Relaxed structures from a DFT study of the reaction Ge2H6(g) → GeH3* + GeH3* (dissociative adsorption) at the two atoms of one dimer (bare Si and bare Si) on otherwise H-covered Si0.5Ge0.5(001)-2×1, strained to the lattice of Si (−2.0%)

They can include metastable forms and reference structures, such as a clean host or a free molecule. Learned potentials proposed many of the starting structures, and made any amorphous part.

A slab (Ge57H52Si57), relaxed in r2SCAN+rVV10 with the first 64 atoms held:
166
Lattice="15.3748 0 0 0 15.3748 0 0 0 27.5" pbc="T T F"
H 1.922 0.803 6.033
H 5.766 0.766 6
H 9.609 0.803 6.033
H 13.453 0.766 6
H 1.922 3.04 6.033
H 9.609 3.04 6.033
H 5.766 3.078 6
H 13.453 3.078 6
H 1.922 4.647 6.033
H 5.766 4.647 6.033
H 9.609 4.61 6
H 13.453 4.61 6
H 1.922 6.884 6.033
H 5.766 6.884 6.033
H 9.609 6.921 6
H 13.453 6.921 6
H 1.922 8.453 6
H 5.766 8.453 6
H 9.609 8.453 6
H 13.453 8.491 6.033
H 13.453 10.728 6.033
H 1.922 10.765 6
H 5.766 10.765 6
H 9.609 10.765 6
H 1.922 12.335 6.033
H 5.766 12.335 6.033
H 9.609 12.297 6
H 13.453 12.335 6.033
H 1.922 14.571 6.033
H 5.766 14.571 6.033
H 9.609 14.609 6
H 13.453 14.571 6.033
Si 1.922 1.922 7.018
Ge 5.766 1.922 7.018
Si 9.609 1.922 7.018
Ge 13.453 1.922 7.018
Si 1.922 5.766 7.018
Si 5.766 5.766 7.018
Ge 9.609 5.766 7.018
Ge 13.453 5.766 7.018
Ge 1.922 9.609 7.018
Ge 5.766 9.609 7.018
Ge 9.609 9.609 7.018
Si 13.453 9.609 7.018
Si 1.922 13.453 7.018
Si 5.766 13.453 7.018
Ge 9.609 13.453 7.018
Si 13.453 13.453 7.018
Si 0 1.922 8.424
Ge 3.844 1.922 8.424
Si 7.687 1.922 8.424
Ge 11.531 1.922 8.424
Ge 0 5.766 8.424
Si 3.844 5.766 8.424
Ge 7.687 5.766 8.424
Ge 11.531 5.766 8.424
Ge 0 9.609 8.424
Si 3.844 9.609 8.424
Si 7.687 9.609 8.424
Si 11.531 9.609 8.424
Ge 0 13.453 8.424
Ge 3.844 13.453 8.424
Si 7.687 13.453 8.424
Si 11.531 13.453 8.424
Si 7.682 0.001 9.783
Si 15.34 0.028 9.812
Ge 7.655 3.818 9.834
Si 11.583 3.841 9.824
Ge 15.321 3.814 9.842
Si 3.872 3.871 9.792
Ge 3.849 7.69 9.817
Ge 7.678 7.714 9.846
Ge 11.543 7.718 9.843
Si 15.372 7.688 9.818
Ge 3.86 11.497 9.841
Si 7.686 11.53 9.779
Si 11.54 11.532 9.777
Si 15.363 11.529 9.819
Ge 3.841 0 9.867
Ge 11.559 15.344 9.859
Si 1.895 7.713 11.143
Si 1.893 11.507 11.143
Si 9.611 11.539 11.097
Si 9.572 15.362 11.149
Si 1.868 0.02 11.154
Ge 1.954 3.824 11.155
Ge 9.646 3.809 11.16
Si 9.612 7.725 11.189
Si 13.488 0 11.29
Si 13.423 3.813 11.296
Ge 5.725 3.856 11.318
Ge 5.756 7.699 11.34
Ge 13.495 7.707 11.295
Ge 5.817 11.509 11.303
Ge 13.447 11.543 11.261
Ge 5.804 15.371 11.298
Si 9.582 13.438 12.45
Si 1.926 1.898 12.513
Si 9.592 1.877 12.503
Ge 1.916 5.798 12.518
Ge 9.586 5.784 12.531
Si 1.91 9.61 12.482
Si 9.564 9.652 12.473
Ge 1.901 13.448 12.486
Si 13.442 1.907 12.683
Ge 13.493 5.74 12.746
Si 13.496 9.627 12.716
Si 13.486 13.474 12.697
Ge 5.726 1.919 12.79
Ge 5.788 5.775 12.825
Ge 5.797 9.61 12.842
Ge 5.78 13.442 12.787
Ge 11.444 13.458 13.946
Ge 0.064 1.949 14
Si 3.684 1.904 14.043
Ge 11.441 1.923 13.996
Si 0.104 9.611 13.981
Si 3.689 9.6 14.013
Ge 11.452 9.632 13.959
Si 0.067 13.421 14.009
Si 3.717 13.442 14.029
Si 7.839 13.425 14.015
Ge 7.8 1.901 14.072
Ge 11.466 5.742 14.098
Si 0.114 5.777 14.062
Ge 3.732 5.805 14.124
Si 7.866 9.544 14.087
Ge 7.817 5.888 14.18
Si 10.547 7.715 15.017
Si 0.644 11.515 15.235
Si 8.377 11.514 15.25
Ge 3.084 3.81 15.342
Si 10.85 3.808 15.315
Si 0.651 3.864 15.29
Si 0.666 7.72 15.254
Si 3.069 7.754 15.31
Ge 3.084 11.522 15.28
Ge 10.811 11.545 15.29
Ge 0.638 15.342 15.294
Si 8.396 15.313 15.283
Ge 3.125 15.351 15.31
Ge 10.826 15.358 15.305
Ge 8.422 3.855 15.379
Si 8.259 7.778 15.635
H 11.488 7.963 16.515
H 0.08 7.761 16.628
H 0.072 11.492 16.614
H 7.827 11.56 16.637
H 11.468 3.747 16.672
H 0.066 3.834 16.663
H 3.586 7.821 16.709
H 3.636 11.506 16.713
H 11.444 11.545 16.693
H 7.836 15.281 16.667
H 11.434 15.322 16.716
H 0.054 15.357 16.715
H 3.683 15.352 16.741
H 3.639 3.76 16.773
H 7.901 3.784 16.824
H 10.621 6.031 17.8
Ge 11.182 7.429 18.008
H 9.388 10.124 18.056
H 12.605 7.347 18.565
Ge 9.718 9.029 19.05
H 8.464 8.319 19.527
H 10.477 9.61 20.24

A slab (Ge57H52Si57), relaxed in r2SCAN+rVV10 with the first 64 atoms held:
166
Lattice="15.3748 0 0 0 15.3748 0 0 0 27.5" pbc="T T F"
H 1.922 0.803 6.033
H 5.766 0.766 6
H 9.609 0.803 6.033
H 13.453 0.766 6
H 1.922 3.04 6.033
H 9.609 3.04 6.033
H 5.766 3.078 6
H 13.453 3.078 6
H 1.922 4.647 6.033
H 5.766 4.647 6.033
H 9.609 4.61 6
H 13.453 4.61 6
H 1.922 6.884 6.033
H 5.766 6.884 6.033
H 9.609 6.921 6
H 13.453 6.921 6
H 1.922 8.453 6
H 5.766 8.453 6
H 9.609 8.453 6
H 13.453 8.491 6.033
H 13.453 10.728 6.033
H 1.922 10.765 6
H 5.766 10.765 6
H 9.609 10.765 6
H 1.922 12.335 6.033
H 5.766 12.335 6.033
H 9.609 12.297 6
H 13.453 12.335 6.033
H 1.922 14.571 6.033
H 5.766 14.571 6.033
H 9.609 14.609 6
H 13.453 14.571 6.033
Si 1.922 1.922 7.018
Ge 5.766 1.922 7.018
Si 9.609 1.922 7.018
Ge 13.453 1.922 7.018
Si 1.922 5.766 7.018
Si 5.766 5.766 7.018
Ge 9.609 5.766 7.018
Ge 13.453 5.766 7.018
Ge 1.922 9.609 7.018
Ge 5.766 9.609 7.018
Ge 9.609 9.609 7.018
Si 13.453 9.609 7.018
Si 1.922 13.453 7.018
Si 5.766 13.453 7.018
Ge 9.609 13.453 7.018
Si 13.453 13.453 7.018
Si 0 1.922 8.424
Ge 3.844 1.922 8.424
Si 7.687 1.922 8.424
Ge 11.531 1.922 8.424
Ge 0 5.766 8.424
Si 3.844 5.766 8.424
Ge 7.687 5.766 8.424
Ge 11.531 5.766 8.424
Ge 0 9.609 8.424
Si 3.844 9.609 8.424
Si 7.687 9.609 8.424
Si 11.531 9.609 8.424
Ge 0 13.453 8.424
Ge 3.844 13.453 8.424
Si 7.687 13.453 8.424
Si 11.531 13.453 8.424
Si 7.684 0.002 9.784
Si 15.342 0.029 9.811
Ge 7.654 3.817 9.833
Si 11.581 3.842 9.827
Ge 15.317 3.814 9.842
Si 3.865 3.869 9.789
Ge 3.845 7.69 9.816
Ge 7.683 7.715 9.844
Ge 11.551 7.718 9.844
Si 15.37 7.689 9.819
Ge 3.854 11.499 9.837
Si 7.691 11.529 9.78
Si 11.542 11.531 9.778
Si 15.36 11.528 9.821
Ge 3.843 0 9.869
Ge 11.56 15.344 9.859
Si 1.894 7.713 11.145
Si 1.89 11.508 11.144
Si 9.615 11.535 11.102
Si 1.869 0.02 11.155
Ge 1.949 3.824 11.156
Ge 9.641 3.811 11.163
Si 9.616 7.725 11.185
Si 9.574 15.362 11.151
Si 13.491 0.001 11.29
Ge 5.719 3.846 11.307
Si 13.421 3.815 11.299
Ge 5.758 7.699 11.33
Ge 13.499 7.707 11.304
Ge 5.812 11.522 11.291
Ge 13.446 11.539 11.266
Ge 5.807 15.371 11.301
Si 1.926 1.898 12.514
Si 9.598 1.878 12.506
Ge 1.911 5.797 12.52
Ge 9.619 5.787 12.526
Si 1.909 9.611 12.483
Si 9.611 9.646 12.476
Ge 1.9 13.448 12.488
Si 9.585 13.438 12.454
Si 13.443 1.907 12.684
Si 13.489 9.628 12.728
Si 13.488 13.475 12.696
Ge 5.726 1.919 12.794
Ge 13.487 5.737 12.756
Ge 5.763 5.768 12.801
Ge 5.774 9.619 12.817
Ge 5.781 13.442 12.793
Ge 11.448 13.459 13.946
Ge 0.065 1.95 14.002
Si 3.683 1.903 14.045
Ge 11.447 1.926 14.003
Si 0.105 9.611 13.983
Si 3.686 9.605 14.015
Si 7.855 9.63 14.025
Ge 11.459 9.591 13.995
Si 0.067 13.42 14.011
Si 3.716 13.442 14.031
Si 7.843 13.428 14.023
Ge 7.804 1.895 14.071
Si 0.111 5.778 14.066
Ge 3.728 5.801 14.125
Ge 7.805 5.797 14.125
Ge 11.457 5.775 14.098
Si 0.643 11.514 15.238
Ge 3.083 3.808 15.345
Si 10.883 3.825 15.314
Si 0.65 3.864 15.294
Si 0.673 7.721 15.254
Si 10.837 7.715 15.321
Si 3.072 7.754 15.306
Si 8.441 7.764 15.315
Ge 3.084 11.525 15.286
Si 8.414 11.533 15.267
Ge 10.847 11.539 15.291
Ge 0.638 15.342 15.295
Si 8.403 15.314 15.289
Ge 3.125 15.351 15.313
Ge 10.833 15.357 15.307
Ge 8.456 3.828 15.391
H 0.113 7.766 16.636
H 0.072 11.491 16.617
H 7.844 11.534 16.647
H 0.067 3.832 16.667
H 11.479 3.765 16.681
H 3.583 7.818 16.706
H 3.641 11.505 16.716
H 11.447 11.584 16.703
H 7.839 15.285 16.671
H 11.44 15.318 16.717
H 0.054 15.357 16.716
H 3.686 15.352 16.742
H 3.644 3.762 16.774
H 7.898 3.788 16.822
H 6.079 8.358 17.432
H 13.175 7.36 17.53
Ge 11.693 7.728 17.532
Ge 7.532 7.891 17.503
H 7.57 6.529 18.19
H 11.53 9.093 18.192
H 10.944 6.696 18.375
H 8.314 8.884 18.361

A slab (Ge57H52Si57), relaxed in r2SCAN+rVV10 with the first 64 atoms held:
166
Lattice="15.3748 0 0 0 15.3748 0 0 0 27.5" pbc="T T F"
H 1.922 0.803 6.033
H 5.766 0.766 6
H 9.609 0.803 6.033
H 13.453 0.766 6
H 1.922 3.04 6.033
H 9.609 3.04 6.033
H 5.766 3.078 6
H 13.453 3.078 6
H 1.922 4.647 6.033
H 5.766 4.647 6.033
H 9.609 4.61 6
H 13.453 4.61 6
H 1.922 6.884 6.033
H 5.766 6.884 6.033
H 9.609 6.921 6
H 13.453 6.921 6
H 1.922 8.453 6
H 5.766 8.453 6
H 9.609 8.453 6
H 13.453 8.491 6.033
H 13.453 10.728 6.033
H 1.922 10.765 6
H 5.766 10.765 6
H 9.609 10.765 6
H 1.922 12.335 6.033
H 5.766 12.335 6.033
H 9.609 12.297 6
H 13.453 12.335 6.033
H 1.922 14.571 6.033
H 5.766 14.571 6.033
H 9.609 14.609 6
H 13.453 14.571 6.033
Si 1.922 1.922 7.018
Ge 5.766 1.922 7.018
Si 9.609 1.922 7.018
Ge 13.453 1.922 7.018
Si 1.922 5.766 7.018
Si 5.766 5.766 7.018
Ge 9.609 5.766 7.018
Ge 13.453 5.766 7.018
Ge 1.922 9.609 7.018
Ge 5.766 9.609 7.018
Ge 9.609 9.609 7.018
Si 13.453 9.609 7.018
Si 1.922 13.453 7.018
Si 5.766 13.453 7.018
Ge 9.609 13.453 7.018
Si 13.453 13.453 7.018
Si 0 1.922 8.424
Ge 3.844 1.922 8.424
Si 7.687 1.922 8.424
Ge 11.531 1.922 8.424
Ge 0 5.766 8.424
Si 3.844 5.766 8.424
Ge 7.687 5.766 8.424
Ge 11.531 5.766 8.424
Ge 0 9.609 8.424
Si 3.844 9.609 8.424
Si 7.687 9.609 8.424
Si 11.531 9.609 8.424
Ge 0 13.453 8.424
Ge 3.844 13.453 8.424
Si 7.687 13.453 8.424
Si 11.531 13.453 8.424
Si 7.684 0.001 9.782
Si 15.339 0.028 9.812
Ge 7.662 3.819 9.836
Si 11.586 3.842 9.826
Ge 15.319 3.815 9.844
Si 3.873 3.871 9.791
Ge 3.846 7.69 9.817
Ge 7.679 7.714 9.845
Ge 11.544 7.718 9.844
Si 15.371 7.687 9.819
Ge 3.858 11.497 9.84
Si 7.685 11.531 9.775
Si 11.539 11.532 9.776
Si 15.361 11.529 9.82
Ge 3.842 -0.001 9.866
Ge 11.559 15.344 9.86
Si 1.892 7.71 11.145
Si 1.89 11.504 11.143
Si 9.607 11.546 11.091
Si 1.869 0.016 11.151
Ge 1.954 3.821 11.154
Ge 9.654 3.817 11.168
Si 9.612 7.728 11.188
Si 9.573 15.365 11.15
Si 13.488 0.001 11.293
Si 13.422 3.816 11.305
Ge 5.728 3.853 11.312
Ge 5.755 7.7 11.334
Ge 13.495 7.703 11.3
Ge 5.816 11.512 11.297
Ge 13.445 11.541 11.264
Ge 5.806 15.367 11.294
Si 1.93 1.893 12.508
Si 9.595 1.88 12.504
Ge 1.914 5.793 12.522
Ge 9.594 5.795 12.543
Si 1.906 9.608 12.483
Si 9.56 9.661 12.46
Ge 1.9 13.444 12.487
Si 9.58 13.441 12.451
Si 13.441 1.908 12.688
Si 13.488 9.622 12.719
Si 13.484 13.474 12.699
Ge 5.73 1.914 12.781
Ge 13.489 5.743 12.765
Ge 5.791 5.774 12.812
Ge 5.796 9.613 12.832
Ge 5.781 13.44 12.786
Ge 11.436 9.624 13.949
Ge 11.442 13.458 13.948
Ge 0.07 1.942 13.995
Si 3.692 1.895 14.034
Ge 11.441 1.926 14.004
Si 0.1 9.607 13.986
Si 3.692 9.602 14.005
Si 0.066 13.417 14.01
Si 3.717 13.438 14.027
Si 7.837 13.424 14.019
Ge 7.798 1.9 14.067
Si 0.118 5.767 14.078
Ge 3.742 5.8 14.112
Ge 11.465 5.758 14.136
Si 7.861 9.548 14.074
Ge 7.812 5.891 14.175
Si 10.495 7.73 15.021
Si 0.696 7.717 15.248
Si 0.644 11.511 15.236
Si 0.679 3.846 15.289
Ge 3.108 3.803 15.331
Si 10.832 3.809 15.322
Si 3.093 7.751 15.3
Ge 3.086 11.518 15.28
Si 8.375 11.51 15.25
Ge 10.806 11.539 15.281
Ge 0.643 15.338 15.294
Ge 3.13 15.347 15.308
Si 8.392 15.314 15.283
Ge 10.823 15.357 15.309
Ge 8.405 3.855 15.374
Si 8.211 7.787 15.637
H 0.149 7.768 16.639
H 0.073 11.489 16.616
H 7.837 11.542 16.642
H 11.427 3.742 16.69
H 0.123 3.784 16.672
H 3.603 7.818 16.7
H 11.168 7.902 16.693
H 3.638 11.5 16.712
H 11.431 11.532 16.687
H 7.831 15.287 16.666
H 11.429 15.32 16.72
H 0.059 15.359 16.715
H 3.689 15.352 16.738
H 3.662 3.753 16.762
H 7.881 3.782 16.817
H 13.663 5.459 16.752
H 13.265 9.213 16.793
Ge 12.42 8.262 17.626
Ge 13.396 6.122 18.093
H 11.766 8.994 18.792
H 12.404 5.305 18.906
H 14.691 6.311 18.869

A slab (Ge57H52Si57), relaxed in r2SCAN+rVV10 with the first 64 atoms held:
166
Lattice="15.3748 0 0 0 15.3748 0 0 0 27.5" pbc="T T F"
H 1.922 0.803 6.033
H 5.766 0.766 6
H 9.609 0.803 6.033
H 13.453 0.766 6
H 1.922 3.04 6.033
H 9.609 3.04 6.033
H 5.766 3.078 6
H 13.453 3.078 6
H 1.922 4.647 6.033
H 5.766 4.647 6.033
H 9.609 4.61 6
H 13.453 4.61 6
H 1.922 6.884 6.033
H 5.766 6.884 6.033
H 9.609 6.921 6
H 13.453 6.921 6
H 1.922 8.453 6
H 5.766 8.453 6
H 9.609 8.453 6
H 13.453 8.491 6.033
H 13.453 10.728 6.033
H 1.922 10.765 6
H 5.766 10.765 6
H 9.609 10.765 6
H 1.922 12.335 6.033
H 5.766 12.335 6.033
H 9.609 12.297 6
H 13.453 12.335 6.033
H 1.922 14.571 6.033
H 5.766 14.571 6.033
H 9.609 14.609 6
H 13.453 14.571 6.033
Si 1.922 1.922 7.018
Ge 5.766 1.922 7.018
Si 9.609 1.922 7.018
Ge 13.453 1.922 7.018
Si 1.922 5.766 7.018
Si 5.766 5.766 7.018
Ge 9.609 5.766 7.018
Ge 13.453 5.766 7.018
Ge 1.922 9.609 7.018
Ge 5.766 9.609 7.018
Ge 9.609 9.609 7.018
Si 13.453 9.609 7.018
Si 1.922 13.453 7.018
Si 5.766 13.453 7.018
Ge 9.609 13.453 7.018
Si 13.453 13.453 7.018
Si 0 1.922 8.424
Ge 3.844 1.922 8.424
Si 7.687 1.922 8.424
Ge 11.531 1.922 8.424
Ge 0 5.766 8.424
Si 3.844 5.766 8.424
Ge 7.687 5.766 8.424
Ge 11.531 5.766 8.424
Ge 0 9.609 8.424
Si 3.844 9.609 8.424
Si 7.687 9.609 8.424
Si 11.531 9.609 8.424
Ge 0 13.453 8.424
Ge 3.844 13.453 8.424
Si 7.687 13.453 8.424
Si 11.531 13.453 8.424
Si 7.683 0.001 9.784
Si 15.34 0.029 9.812
Ge 7.654 3.817 9.833
Si 11.583 3.841 9.825
Ge 15.32 3.814 9.842
Si 3.871 3.871 9.792
Ge 3.848 7.69 9.818
Ge 7.676 7.714 9.845
Ge 11.543 7.718 9.842
Si 15.373 7.688 9.817
Ge 3.861 11.497 9.841
Si 7.687 11.53 9.778
Si 11.54 11.532 9.776
Si 15.364 11.529 9.82
Ge 3.843 0 9.867
Ge 11.558 15.344 9.86
Si 1.894 7.714 11.144
Si 1.893 11.508 11.143
Si 9.611 11.54 11.095
Si 1.869 0.022 11.153
Ge 1.952 3.825 11.156
Ge 9.644 3.805 11.158
Si 9.61 7.724 11.186
Si 9.573 15.36 11.153
Si 13.488 0.001 11.291
Si 13.422 3.813 11.298
Ge 5.725 3.855 11.318
Ge 5.755 7.698 11.34
Ge 13.496 7.707 11.293
Ge 5.819 11.509 11.302
Ge 13.447 11.543 11.261
Ge 5.806 15.37 11.299
Si 1.926 1.899 12.513
Si 9.593 1.876 12.505
Ge 1.913 5.799 12.52
Ge 9.578 5.781 12.524
Si 1.91 9.612 12.484
Si 9.564 9.652 12.467
Ge 1.904 13.45 12.485
Si 9.584 13.434 12.456
Si 13.44 1.908 12.686
Ge 13.489 5.743 12.747
Si 13.497 9.624 12.714
Si 13.486 13.474 12.697
Ge 5.726 1.918 12.79
Ge 5.788 5.774 12.823
Ge 5.802 9.61 12.841
Ge 5.785 13.441 12.789
Ge 11.45 9.623 13.95
Si 3.684 1.905 14.044
Ge 11.441 1.925 14.002
Ge 0.063 1.95 14
Si 0.103 9.614 13.985
Si 3.694 9.603 14.009
Si 0.069 13.424 14.005
Si 3.72 13.444 14.027
Si 7.842 13.419 14.024
Ge 11.448 13.454 13.952
Ge 7.799 1.899 14.073
Ge 11.454 5.746 14.088
Si 0.11 5.779 14.066
Ge 3.733 5.804 14.121
Si 7.87 9.539 14.087
Ge 7.816 5.89 14.179
Si 10.519 7.713 15.005
Si 0.65 11.521 15.231
Ge 3.084 3.812 15.343
Si 10.845 3.815 15.314
Si 0.65 3.865 15.292
Si 0.68 7.723 15.252
Si 3.079 7.756 15.307
Ge 3.09 11.523 15.278
Si 8.384 11.505 15.257
Ge 10.817 11.533 15.288
Ge 0.64 15.343 15.294
Si 8.396 15.311 15.286
Ge 3.127 15.351 15.31
Ge 10.827 15.356 15.309
Ge 8.417 3.855 15.377
Si 8.244 7.779 15.649
H 11.402 8.024 16.539
H 0.114 7.767 16.636
H 0.084 11.508 16.613
H 0.063 3.835 16.665
H 11.461 3.771 16.674
H 3.592 7.822 16.707
H 3.638 11.507 16.712
H 7.849 11.538 16.651
H 11.45 11.516 16.692
H 7.836 15.282 16.669
H 11.433 15.321 16.72
H 0.054 15.354 16.715
H 3.684 15.352 16.741
H 3.638 3.763 16.774
H 7.897 3.784 16.822
H 13.188 6.357 16.965
Ge 12.212 7.27 17.693
H 14.018 9.926 17.92
H 11.146 6.463 18.421
Ge 13.208 9.096 18.902
H 12.098 9.929 19.522
H 14.11 8.527 19.989

A slab (Ge57H52Si57), relaxed in r2SCAN+rVV10 with the first 64 atoms held:
166
Lattice="15.3748 0 0 0 15.3748 0 0 0 27.5" pbc="T T F"
H 1.922 0.803 6.033
H 5.766 0.766 6
H 9.609 0.803 6.033
H 13.453 0.766 6
H 1.922 3.04 6.033
H 9.609 3.04 6.033
H 5.766 3.078 6
H 13.453 3.078 6
H 1.922 4.647 6.033
H 5.766 4.647 6.033
H 9.609 4.61 6
H 13.453 4.61 6
H 1.922 6.884 6.033
H 5.766 6.884 6.033
H 9.609 6.921 6
H 13.453 6.921 6
H 1.922 8.453 6
H 5.766 8.453 6
H 9.609 8.453 6
H 13.453 8.491 6.033
H 13.453 10.728 6.033
H 1.922 10.765 6
H 5.766 10.765 6
H 9.609 10.765 6
H 1.922 12.335 6.033
H 5.766 12.335 6.033
H 9.609 12.297 6
H 13.453 12.335 6.033
H 1.922 14.571 6.033
H 5.766 14.571 6.033
H 9.609 14.609 6
H 13.453 14.571 6.033
Si 1.922 1.922 7.018
Ge 5.766 1.922 7.018
Si 9.609 1.922 7.018
Ge 13.453 1.922 7.018
Si 1.922 5.766 7.018
Si 5.766 5.766 7.018
Ge 9.609 5.766 7.018
Ge 13.453 5.766 7.018
Ge 1.922 9.609 7.018
Ge 5.766 9.609 7.018
Ge 9.609 9.609 7.018
Si 13.453 9.609 7.018
Si 1.922 13.453 7.018
Si 5.766 13.453 7.018
Ge 9.609 13.453 7.018
Si 13.453 13.453 7.018
Si 0 1.922 8.424
Ge 3.844 1.922 8.424
Si 7.687 1.922 8.424
Ge 11.531 1.922 8.424
Ge 0 5.766 8.424
Si 3.844 5.766 8.424
Ge 7.687 5.766 8.424
Ge 11.531 5.766 8.424
Ge 0 9.609 8.424
Si 3.844 9.609 8.424
Si 7.687 9.609 8.424
Si 11.531 9.609 8.424
Ge 0 13.453 8.424
Ge 3.844 13.453 8.424
Si 7.687 13.453 8.424
Si 11.531 13.453 8.424
Si 7.682 0.002 9.783
Si 15.34 0.028 9.812
Ge 7.655 3.817 9.834
Si 11.583 3.841 9.825
Ge 15.321 3.814 9.842
Si 3.872 3.871 9.792
Ge 3.849 7.69 9.817
Ge 7.678 7.715 9.846
Ge 11.543 7.718 9.843
Si 15.372 7.688 9.818
Ge 3.86 11.497 9.841
Si 7.687 11.53 9.779
Si 11.54 11.532 9.777
Si 15.363 11.529 9.82
Ge 3.841 0 9.867
Ge 11.559 15.344 9.859
Si 1.896 7.713 11.143
Si 1.893 11.507 11.143
Si 9.611 11.538 11.097
Si 9.572 15.362 11.149
Si 1.868 0.02 11.154
Ge 1.954 3.824 11.155
Ge 9.646 3.809 11.16
Si 9.612 7.724 11.189
Si 13.488 0 11.29
Si 13.423 3.813 11.296
Ge 5.725 3.856 11.317
Ge 5.756 7.699 11.34
Ge 13.495 7.707 11.295
Ge 5.817 11.509 11.302
Ge 13.446 11.543 11.261
Ge 5.804 15.371 11.298
Si 9.582 13.438 12.45
Si 1.926 1.898 12.513
Si 9.591 1.877 12.503
Ge 1.916 5.798 12.518
Ge 9.586 5.783 12.531
Si 1.91 9.61 12.482
Si 9.566 9.652 12.474
Ge 1.901 13.447 12.486
Si 13.442 1.907 12.683
Ge 13.493 5.74 12.746
Si 13.496 9.626 12.716
Si 13.486 13.474 12.697
Ge 5.726 1.919 12.79
Ge 5.788 5.775 12.824
Ge 5.797 9.611 12.842
Ge 5.78 13.442 12.786
Ge 11.444 13.459 13.946
Ge 0.064 1.949 14
Si 3.684 1.904 14.043
Ge 11.441 1.924 13.996
Si 0.105 9.611 13.981
Si 3.689 9.6 14.012
Ge 11.453 9.632 13.961
Si 0.067 13.42 14.009
Si 3.717 13.442 14.028
Si 7.839 13.425 14.015
Ge 7.8 1.902 14.072
Ge 11.465 5.743 14.098
Si 0.114 5.777 14.062
Ge 3.733 5.805 14.123
Si 7.866 9.544 14.087
Ge 7.817 5.888 14.178
Si 10.547 7.714 15.02
Si 0.644 11.514 15.235
Si 8.377 11.515 15.25
Ge 3.084 3.81 15.341
Si 10.85 3.809 15.314
Si 0.652 3.864 15.29
Si 0.667 7.72 15.254
Si 3.069 7.754 15.31
Ge 3.085 11.521 15.28
Ge 10.812 11.546 15.291
Ge 0.638 15.342 15.293
Si 8.395 15.312 15.283
Ge 3.126 15.351 15.31
Ge 10.826 15.358 15.305
Ge 8.422 3.855 15.378
Si 8.258 7.778 15.633
H 11.476 7.944 16.527
H 0.082 7.761 16.629
H 0.072 11.491 16.614
H 7.826 11.561 16.637
H 11.469 3.747 16.672
H 0.066 3.834 16.663
H 3.587 7.82 16.708
H 3.637 11.506 16.713
H 11.444 11.547 16.693
H 7.835 15.28 16.666
H 11.434 15.322 16.715
H 0.054 15.357 16.715
H 3.683 15.352 16.741
H 3.639 3.761 16.773
H 7.901 3.786 16.824
H 10.575 6.013 17.789
Ge 11.145 7.405 18.014
H 9.392 10.124 18.058
H 12.561 7.305 18.59
Ge 9.682 9.012 19.047
H 8.408 8.318 19.49
H 10.426 9.571 20.259
